Relaxed structures from a DFT study of these cases:
- MoO2Cl2 adsorbed on a full inhibitor layer of methanethiol (bound by MeSH + OH* → CH3S* + H2O; 4.5 per nm²) on amorphous Al2O3 with 7.2 OH per nm²
- the reaction [CH3S]* + MoO2Cl2 → Cl* + [CH3S]MoO2Cl at a full inhibitor layer of methanethiol (bound by MeSH + OH* → CH3S* + H2O; 4.5 per nm²) on amorphous Al2O3 with 7.2 OH per nm²
- the reaction O-H* + MoO2Cl2 → O-MoO2Cl* + HCl at a full inhibitor layer of methanethiol (bound by MeSH + OH* → CH3S* + H2O; 4.5 per nm²) on amorphous Al2O3 with 7.2 OH per nm²
- MoO2Cl2 adsorbed on a full inhibitor layer of methanethiol (bound by MeSH + OH* → CH3S* + H2O; 4.5 per nm²), less one molecule per cell, on amorphous Al2O3 with 7.2 OH per nm²
- the reaction [CH3S]* + MoO2Cl2 → Cl* + [CH3S]MoO2Cl at a full inhibitor layer of methanethiol (bound by MeSH + OH* → CH3S* + H2O; 4.5 per nm²), less one molecule per cell, on amorphous Al2O3 with 7.2 OH per nm²
- the reaction O-H* + MoO2Cl2 → O-MoO2Cl* + HCl at a full inhibitor layer of methanethiol (bound by MeSH + OH* → CH3S* + H2O; 4.5 per nm²), less one molecule per cell, on amorphous Al2O3 with 7.2 OH per nm²

They can include metastable forms and reference structures, such as a clean host or a free molecule. Learned potentials proposed many of the starting structures, and made any amorphous part.

A slab (Al36C4Cl2H22MoO59S4), relaxed in r2SCAN+rVV10 with the first 52 atoms held:
128
Lattice="10.3634 0 0 -0.0736 10.699 0 0 0 27.5" pbc="T T F"
H 0.559 4.656 6
H 9.607 0.713 6.199
H 5.632 10.403 6.731
O 0.467 5.129 6.829
O 9.748 10.666 6.761
H 9.216 6.821 7.071
O 5.081 10.394 7.52
H 5.85 3.325 7.611
H 1.074 0.032 7.696
O 8.667 6.339 7.703
O 9.895 2.857 7.856
O 7.309 9.059 7.923
O 7.394 1.112 8.008
O 5.21 2.731 8.013
O 2.407 3.369 8.13
Al 9.449 4.684 8.081
Al 1.776 5.05 8.104
O 2.843 6.349 8.106
Al 8.641 10.293 8.097
O 1.708 0.529 8.281
Al 1.059 2.227 8.485
Al 5.694 1.061 8.626
O 7.882 4.029 8.639
O 9.609 8.793 8.656
Al 8.473 2.212 8.85
Al 5.698 9.097 8.78
Al 8.071 7.672 8.858
O 3.776 9.044 9.201
Al 3.864 3.176 9.336
O 0.419 4.942 9.326
O 9.387 0.712 9.424
Al 3.141 7.388 9.432
O 4.031 1.361 9.509
O 6.329 7.542 9.528
Al 2.936 10.63 9.5
O 5.972 10.427 9.972
Al 6.879 4.149 10.114
O 0.801 2.328 10.245
O 5.134 4.168 10.174
Al 10.305 8.272 10.16
O 1.593 7.613 10.329
O 9.011 7.104 10.36
O 7.605 2.534 10.503
O 2.728 4.054 10.619
Al 0.226 0.58 10.739
O 4.096 6.629 10.674
Al 0.954 4.024 10.781
O 1.936 10.629 10.955
O 7.274 5.504 11.122
Al 5.875 6.843 11.183
O 9.971 9.604 11.252
Al 4.009 4.947 11.604
Al 8.881 5.929 11.705
Al 5.902 10.092 11.654
O 10.034 4.528 11.913
Al 1.987 7.238 12.038
Al 8.038 1.844 12.082
O 6.427 8.439 12.211
O 9.732 1.278 12.261
O 6.857 0.618 12.551
O 2.491 5.652 12.554
O 5.227 6.004 12.638
O 4.428 10.473 12.619
O 4.56 3.572 12.706
O 0.319 7.44 12.666
Al 2.558 10.417 12.687
Al 10.104 9.116 12.899
O 2.729 8.541 12.986
O 7.718 3.18 13.157
O 2.348 1.387 13.337
O 8.619 5.951 13.479
O 0.855 10.22 13.611
Al 6.068 3.399 13.721
Al 0.329 1.192 13.808
Al 3.552 2.567 13.765
Al 9.549 4.336 13.767
Al 7.138 8.428 13.92
Al 5.563 0.334 14.003
O 8.883 8.567 13.989
O 0.312 2.919 14.297
Al 2.244 5.319 14.288
O 5.143 1.962 14.413
Al 5.188 6.138 14.355
Al 9.928 6.969 14.415
H 1.317 3.254 14.511
O 0.534 5.465 14.47
O 2.62 3.7 14.666
Al 2.768 8.178 14.733
O 6.753 9.986 14.71
O 6.073 4.701 14.895
O 3.492 6.534 14.875
O 6.487 7.16 14.931
O 9.325 1.082 15.206
O 1.073 7.931 15.275
O 8.722 4.124 15.37
Al 7.597 5.533 15.565
S 3.956 9.788 15.727
Al 7.968 0.115 15.834
O 8.958 6.719 15.953
H 1.797 0.026 16.087
Al 9.625 2.753 16.078
H 0.988 7.847 16.245
H 3.106 1.184 16.437
H 8.732 7.544 16.438
C 2.779 0.154 16.537
O 6.713 1.133 16.576
S 1.168 2.919 17.231
Cl 4.646 3.269 17.349
S 8.579 9.432 17.464
O 8.573 2.632 17.555
H 2.665 10.591 17.591
H 6.245 8.796 17.65
Mo 6.799 2.508 17.795
S 7.027 5.09 17.869
H 9.463 4.951 18.043
H 0.019 8.705 18.242
C 7.015 9.104 18.356
Cl 1.164 8.061 18.45
C 8.655 5.371 18.638
H 8.801 6.446 18.731
H 0.351 1.264 18.833
C 0.75 2.276 18.888
H 6.705 10 18.89
H 7.198 8.298 19.063
O 6.644 1.947 19.369
H 0.024 2.914 19.387
H 1.677 2.269 19.46
H 8.642 4.923 19.63

A slab (Al36C4ClH21MoO59S4), relaxed in r2SCAN+rVV10 with the first 52 atoms held:
126
Lattice="10.3634 0 0 -0.0736 10.699 0 0 0 27.5" pbc="T T F"
H 0.559 4.656 6
H 9.607 0.713 6.199
H 5.632 10.403 6.731
O 0.467 5.129 6.829
O 9.748 10.666 6.761
H 9.216 6.821 7.071
O 5.081 10.394 7.52
H 5.85 3.325 7.611
H 1.074 0.032 7.696
O 8.667 6.339 7.703
O 9.895 2.857 7.856
O 7.309 9.059 7.923
O 7.394 1.112 8.008
O 5.21 2.731 8.013
O 2.407 3.369 8.13
Al 9.449 4.684 8.081
Al 1.776 5.05 8.104
O 2.843 6.349 8.106
Al 8.641 10.293 8.097
O 1.708 0.529 8.281
Al 1.059 2.227 8.485
Al 5.694 1.061 8.626
O 7.882 4.029 8.639
O 9.609 8.793 8.656
Al 8.473 2.212 8.85
Al 5.698 9.097 8.78
Al 8.071 7.672 8.858
O 3.776 9.044 9.201
Al 3.864 3.176 9.336
O 0.419 4.942 9.326
O 9.387 0.712 9.424
Al 3.141 7.388 9.432
O 4.031 1.361 9.509
O 6.329 7.542 9.528
Al 2.936 10.63 9.5
O 5.972 10.427 9.972
Al 6.879 4.149 10.114
O 0.801 2.328 10.245
O 5.134 4.168 10.174
Al 10.305 8.272 10.16
O 1.593 7.613 10.329
O 9.011 7.104 10.36
O 7.605 2.534 10.503
O 2.728 4.054 10.619
Al 0.226 0.58 10.739
O 4.096 6.629 10.674
Al 0.954 4.024 10.781
O 1.936 10.629 10.955
O 7.274 5.504 11.122
Al 5.875 6.843 11.183
O 9.971 9.604 11.252
Al 4.009 4.947 11.604
Al 8.882 5.93 11.702
Al 5.901 10.091 11.655
O 10.034 4.529 11.912
Al 1.988 7.238 12.038
Al 8.037 1.848 12.082
O 6.426 8.438 12.209
O 9.73 1.282 12.255
O 6.859 0.617 12.55
O 2.49 5.65 12.551
O 5.225 6.003 12.639
O 4.431 10.473 12.629
O 4.56 3.571 12.708
O 0.32 7.439 12.665
Al 2.558 10.42 12.69
Al 10.107 9.113 12.899
O 2.724 8.542 12.993
O 7.717 3.185 13.156
O 2.353 1.387 13.343
O 8.616 5.952 13.474
O 0.849 10.228 13.609
Al 6.068 3.405 13.722
Al 0.317 1.198 13.805
Al 3.557 2.565 13.773
Al 9.546 4.342 13.766
Al 7.132 8.427 13.921
Al 5.581 0.342 13.999
O 8.878 8.564 13.98
O 0.311 2.927 14.291
Al 2.242 5.313 14.284
O 5.151 1.964 14.419
Al 5.179 6.141 14.356
Al 9.914 6.968 14.414
H 1.313 3.255 14.508
O 0.536 5.478 14.47
O 2.623 3.7 14.669
Al 2.757 8.178 14.743
O 6.752 9.983 14.716
O 6.064 4.704 14.9
O 3.476 6.535 14.873
O 6.476 7.162 14.933
O 9.315 1.092 15.187
O 1.047 7.966 15.278
O 8.72 4.13 15.369
Al 7.587 5.532 15.579
Al 7.989 0.091 15.845
S 3.948 9.769 15.751
O 8.944 6.721 15.95
H 1.803 0.068 16.06
Al 9.619 2.752 16.07
H 0.777 8.291 16.147
H 8.763 7.553 16.446
C 2.749 0.081 16.595
H 3.119 1.101 16.644
O 6.727 1.104 16.6
S 1.168 2.905 17.218
Cl 4.647 3.24 17.359
S 8.746 9.458 17.43
O 8.577 2.634 17.552
H 6.498 8.51 17.621
H 2.541 10.4 17.606
Mo 6.807 2.489 17.802
S 7.02 5.082 17.874
H 9.451 4.923 18.052
C 7.187 9.015 18.296
C 8.649 5.368 18.638
H 8.805 6.443 18.707
H 6.725 9.916 18.697
H 0.289 1.307 18.847
C 0.746 2.294 18.887
H 7.442 8.35 19.118
O 6.661 1.939 19.38
H 1.682 2.241 19.442
H 0.067 2.977 19.393
H 8.63 4.94 19.639

A slab (Al36C4H22O57S4), relaxed in r2SCAN+rVV10 with the first 52 atoms held:
123
Lattice="10.3634 0 0 -0.0736 10.699 0 0 0 27.5" pbc="T T F"
H 0.559 4.656 6
H 9.607 0.713 6.199
H 5.632 10.403 6.731
O 0.467 5.129 6.829
O 9.748 10.666 6.761
H 9.216 6.821 7.071
O 5.081 10.394 7.52
H 5.85 3.325 7.611
H 1.074 0.032 7.696
O 8.667 6.339 7.703
O 9.895 2.857 7.856
O 7.309 9.059 7.923
O 7.394 1.112 8.008
O 5.21 2.731 8.013
O 2.407 3.369 8.13
Al 9.449 4.684 8.081
Al 1.776 5.05 8.104
O 2.843 6.349 8.106
Al 8.641 10.293 8.097
O 1.708 0.529 8.281
Al 1.059 2.227 8.485
Al 5.694 1.061 8.626
O 7.882 4.029 8.639
O 9.609 8.793 8.656
Al 8.473 2.212 8.85
Al 5.698 9.097 8.78
Al 8.071 7.672 8.858
O 3.776 9.044 9.201
Al 3.864 3.176 9.336
O 0.419 4.942 9.326
O 9.387 0.712 9.424
Al 3.141 7.388 9.432
O 4.031 1.361 9.509
O 6.329 7.542 9.528
Al 2.936 10.63 9.5
O 5.972 10.427 9.972
Al 6.879 4.149 10.114
O 0.801 2.328 10.245
O 5.134 4.168 10.174
Al 10.305 8.272 10.16
O 1.593 7.613 10.329
O 9.011 7.104 10.36
O 7.605 2.534 10.503
O 2.728 4.054 10.619
Al 0.226 0.58 10.739
O 4.096 6.629 10.674
Al 0.954 4.024 10.781
O 1.936 10.629 10.955
O 7.274 5.504 11.122
Al 5.875 6.843 11.183
O 9.971 9.604 11.252
Al 4.009 4.947 11.604
Al 5.897 10.113 11.648
Al 8.892 5.922 11.691
O 10.028 4.504 11.916
Al 1.974 7.228 12.046
Al 8.059 1.874 12.083
O 9.751 1.301 12.238
O 6.422 8.479 12.184
O 6.862 0.652 12.539
O 2.46 5.625 12.557
O 5.223 5.992 12.645
O 4.442 10.522 12.645
O 4.55 3.58 12.746
O 0.302 7.431 12.673
Al 2.578 10.4 12.685
Al 10.09 9.099 12.903
O 2.758 8.517 12.985
O 7.718 3.192 13.194
O 2.35 1.405 13.348
O 8.607 5.948 13.437
O 0.908 10.188 13.536
Al 0.429 1.179 13.731
Al 3.541 2.597 13.825
Al 6.066 3.49 13.767
Al 9.487 4.345 13.787
Al 7.051 8.516 13.925
Al 5.617 0.444 13.959
O 8.824 8.589 13.994
O 0.254 2.894 14.322
Al 2.195 5.297 14.293
Al 5.14 6.234 14.365
Al 9.81 6.942 14.429
O 5.161 2.026 14.503
O 0.483 5.467 14.509
H 1.185 3.241 14.615
Al 2.69 8.183 14.748
O 2.615 3.704 14.77
O 6.74 10.119 14.768
O 3.393 6.536 14.883
O 6.15 7.479 14.921
O 9.519 0.847 15.033
O 6.058 4.805 14.951
O 0.955 7.964 15.278
O 8.692 4.047 15.427
Al 8.157 0.006 15.774
S 3.778 9.866 15.757
Al 9.323 2.478 15.927
Al 7.537 5.28 15.942
O 8.759 6.645 15.94
H 1.605 0.135 15.99
H 0.665 8.459 16.055
O 7.694 1.64 16.392
C 2.545 0.194 16.534
H 2.884 1.229 16.549
H 8.608 7.452 16.483
H 7.13 1.985 17.092
H 0.349 4.882 17.146
H 1.955 4.121 17.246
H 6.361 8.483 17.302
S 8.641 9.366 17.454
H 2.316 10.566 17.559
C 0.968 4.179 17.703
S 0.205 2.513 17.755
S 6.719 5.002 17.976
C 6.965 8.938 18.086
H 6.478 9.832 18.473
H 1.068 4.525 18.731
H 8.709 6.231 18.704
H 7.1 8.226 18.897
H 8.825 4.495 19.079
C 8.158 5.356 19.05
H 7.78 5.551 20.052

A slab (Al36C4Cl2H22MoO59S4), relaxed in r2SCAN+rVV10 with the first 52 atoms held:
128
Lattice="10.3634 0 0 -0.0736 10.699 0 0 0 27.5" pbc="T T F"
H 0.559 4.656 6
H 9.607 0.713 6.199
H 5.632 10.403 6.731
O 0.467 5.129 6.829
O 9.748 10.666 6.761
H 9.216 6.821 7.071
O 5.081 10.394 7.52
H 5.85 3.325 7.611
H 1.074 0.032 7.696
O 8.667 6.339 7.703
O 9.895 2.857 7.856
O 7.309 9.059 7.923
O 7.394 1.112 8.008
O 5.21 2.731 8.013
O 2.407 3.369 8.13
Al 9.449 4.684 8.081
Al 1.776 5.05 8.104
O 2.843 6.349 8.106
Al 8.641 10.293 8.097
O 1.708 0.529 8.281
Al 1.059 2.227 8.485
Al 5.694 1.061 8.626
O 7.882 4.029 8.639
O 9.609 8.793 8.656
Al 8.473 2.212 8.85
Al 5.698 9.097 8.78
Al 8.071 7.672 8.858
O 3.776 9.044 9.201
Al 3.864 3.176 9.336
O 0.419 4.942 9.326
O 9.387 0.712 9.424
Al 3.141 7.388 9.432
O 4.031 1.361 9.509
O 6.329 7.542 9.528
Al 2.936 10.63 9.5
O 5.972 10.427 9.972
Al 6.879 4.149 10.114
O 0.801 2.328 10.245
O 5.134 4.168 10.174
Al 10.305 8.272 10.16
O 1.593 7.613 10.329
O 9.011 7.104 10.36
O 7.605 2.534 10.503
O 2.728 4.054 10.619
Al 0.226 0.58 10.739
O 4.096 6.629 10.674
Al 0.954 4.024 10.781
O 1.936 10.629 10.955
O 7.274 5.504 11.122
Al 5.875 6.843 11.183
O 9.971 9.604 11.252
Al 4.009 4.947 11.604
Al 5.901 10.115 11.649
Al 8.892 5.923 11.693
O 10.035 4.51 11.921
Al 1.967 7.226 12.048
Al 8.055 1.874 12.084
O 9.755 1.315 12.223
O 6.43 8.479 12.181
O 6.872 0.639 12.552
O 2.459 5.627 12.566
O 5.225 5.99 12.646
O 4.447 10.519 12.644
O 4.548 3.585 12.748
O 0.295 7.434 12.674
Al 2.584 10.402 12.683
Al 10.092 9.104 12.906
O 2.753 8.518 12.981
O 7.698 3.199 13.173
O 2.357 1.416 13.331
O 8.612 5.952 13.441
O 0.911 10.199 13.531
Al 0.443 1.202 13.706
Al 3.546 2.601 13.828
Al 6.061 3.496 13.766
Al 9.503 4.349 13.791
Al 7.049 8.515 13.921
Al 5.615 0.434 13.978
O 8.826 8.602 14.013
O 0.282 2.909 14.327
Al 2.193 5.303 14.307
Al 5.131 6.241 14.364
Al 9.803 6.947 14.444
O 5.167 2.026 14.5
O 0.48 5.48 14.531
H 1.218 3.254 14.617
Al 2.673 8.196 14.744
O 2.626 3.712 14.777
O 6.759 10.116 14.787
O 3.383 6.551 14.894
O 6.122 7.5 14.91
O 9.512 0.879 14.963
O 6.042 4.808 14.97
O 0.939 7.985 15.285
O 8.667 4.004 15.393
Al 8.206 0.004 15.728
S 3.767 9.897 15.722
Al 9.344 2.47 15.938
O 8.706 6.622 15.934
H 0.61 8.611 15.947
H 1.601 0.183 15.967
Al 7.533 5.217 15.955
H 2.905 1.304 16.425
C 2.557 0.273 16.477
O 7.796 1.569 16.49
H 8.5 7.375 16.506
H 7.202 1.692 17.246
Cl 8.899 9.398 17.274
H 2.445 0.007 17.525
S 0.378 2.654 17.647
H 4.287 6.343 17.81
S 6.893 4.906 18.054
H 3.387 7.837 18.244
S 5.786 8.102 18.295
O 6.117 0.636 18.389
H 9.291 5.09 18.5
C 4.222 7.186 18.495
H 9.467 1.02 18.949
C 8.381 5.495 18.945
H 8.417 6.584 18.948
C 9.689 2.082 19.035
H 8.759 2.648 19.082
Mo 5.379 10.088 19.343
O 3.703 10.24 19.447
H 4.13 6.815 19.512
H 10.253 2.253 19.949
H 8.302 5.144 19.973
Cl 6.297 10.11 21.413

A slab (Al36C3ClH19O57S3), relaxed in r2SCAN+rVV10 with the first 52 atoms held:
119
Lattice="10.3634 0 0 -0.0736 10.699 0 0 0 27.5" pbc="T T F"
H 0.559 4.656 6
H 9.607 0.713 6.199
H 5.632 10.403 6.731
O 0.467 5.129 6.829
O 9.748 10.666 6.761
H 9.216 6.821 7.071
O 5.081 10.394 7.52
H 5.85 3.325 7.611
H 1.074 0.032 7.696
O 8.667 6.339 7.703
O 9.895 2.857 7.856
O 7.309 9.059 7.923
O 7.394 1.112 8.008
O 5.21 2.731 8.013
O 2.407 3.369 8.13
Al 9.449 4.684 8.081
Al 1.776 5.05 8.104
O 2.843 6.349 8.106
Al 8.641 10.293 8.097
O 1.708 0.529 8.281
Al 1.059 2.227 8.485
Al 5.694 1.061 8.626
O 7.882 4.029 8.639
O 9.609 8.793 8.656
Al 8.473 2.212 8.85
Al 5.698 9.097 8.78
Al 8.071 7.672 8.858
O 3.776 9.044 9.201
Al 3.864 3.176 9.336
O 0.419 4.942 9.326
O 9.387 0.712 9.424
Al 3.141 7.388 9.432
O 4.031 1.361 9.509
O 6.329 7.542 9.528
Al 2.936 10.63 9.5
O 5.972 10.427 9.972
Al 6.879 4.149 10.114
O 0.801 2.328 10.245
O 5.134 4.168 10.174
Al 10.305 8.272 10.16
O 1.593 7.613 10.329
O 9.011 7.104 10.36
O 7.605 2.534 10.503
O 2.728 4.054 10.619
Al 0.226 0.58 10.739
O 4.096 6.629 10.674
Al 0.954 4.024 10.781
O 1.936 10.629 10.955
O 7.274 5.504 11.122
Al 5.875 6.843 11.183
O 9.971 9.604 11.252
Al 4.009 4.947 11.604
Al 5.899 10.114 11.647
Al 8.892 5.924 11.693
O 10.034 4.507 11.92
Al 1.969 7.226 12.049
Al 8.055 1.873 12.083
O 9.754 1.311 12.229
O 6.431 8.483 12.183
O 6.867 0.641 12.546
O 2.458 5.625 12.563
O 5.225 5.99 12.647
O 4.444 10.52 12.642
O 4.545 3.581 12.744
O 0.296 7.432 12.673
Al 2.582 10.398 12.683
Al 10.092 9.1 12.906
O 2.753 8.518 12.983
O 7.698 3.197 13.17
O 2.357 1.409 13.338
O 8.613 5.951 13.439
O 0.908 10.196 13.533
Al 0.44 1.194 13.712
Al 3.546 2.598 13.826
Al 6.061 3.502 13.757
Al 9.506 4.352 13.787
Al 7.052 8.528 13.925
Al 5.612 0.438 13.97
O 8.828 8.6 14.013
O 0.284 2.902 14.333
Al 2.195 5.304 14.305
Al 5.137 6.246 14.368
Al 9.803 6.946 14.446
O 5.17 2.03 14.502
O 0.482 5.478 14.527
H 1.232 3.25 14.611
Al 2.682 8.189 14.749
O 2.615 3.705 14.768
O 6.764 10.139 14.788
O 3.387 6.545 14.885
O 6.123 7.513 14.907
O 9.517 0.874 14.99
O 6.05 4.81 14.957
O 0.944 7.983 15.282
O 8.675 4.006 15.388
S 3.796 9.874 15.731
Al 8.191 0.027 15.755
Al 9.387 2.487 15.925
O 8.708 6.618 15.937
H 1.63 0.159 15.987
Al 7.532 5.214 15.955
H 0.625 8.59 15.964
C 2.586 0.236 16.5
H 2.928 1.269 16.47
O 7.819 1.607 16.524
H 8.491 7.378 16.497
H 7.204 1.98 17.164
Cl 8.798 9.391 17.3
H 2.388 10.646 17.541
S 0.422 2.675 17.633
S 6.842 4.848 18.022
H 9.227 5.053 18.558
H 9.538 1.031 18.948
C 9.75 2.096 19.029
C 8.294 5.43 18.977
H 8.316 6.519 19.004
H 8.816 2.654 19.081
H 10.316 2.277 19.94
H 8.184 5.06 19.995

A molecule (CClH3MoO2S), relaxed in r2SCAN+rVV10:
9
CClH3MoO2S
C -0.578 -1.498 -0.168
S 0.865 -0.652 -0.905
H -0.527 -2.534 -0.498
H -0.535 -1.465 0.918
H -1.496 -1.036 -0.524
Mo 0.587 1.434 0.014
O -1.061 1.785 -0.067
O 1.463 2.504 -0.944
Cl 1.282 1.462 2.172
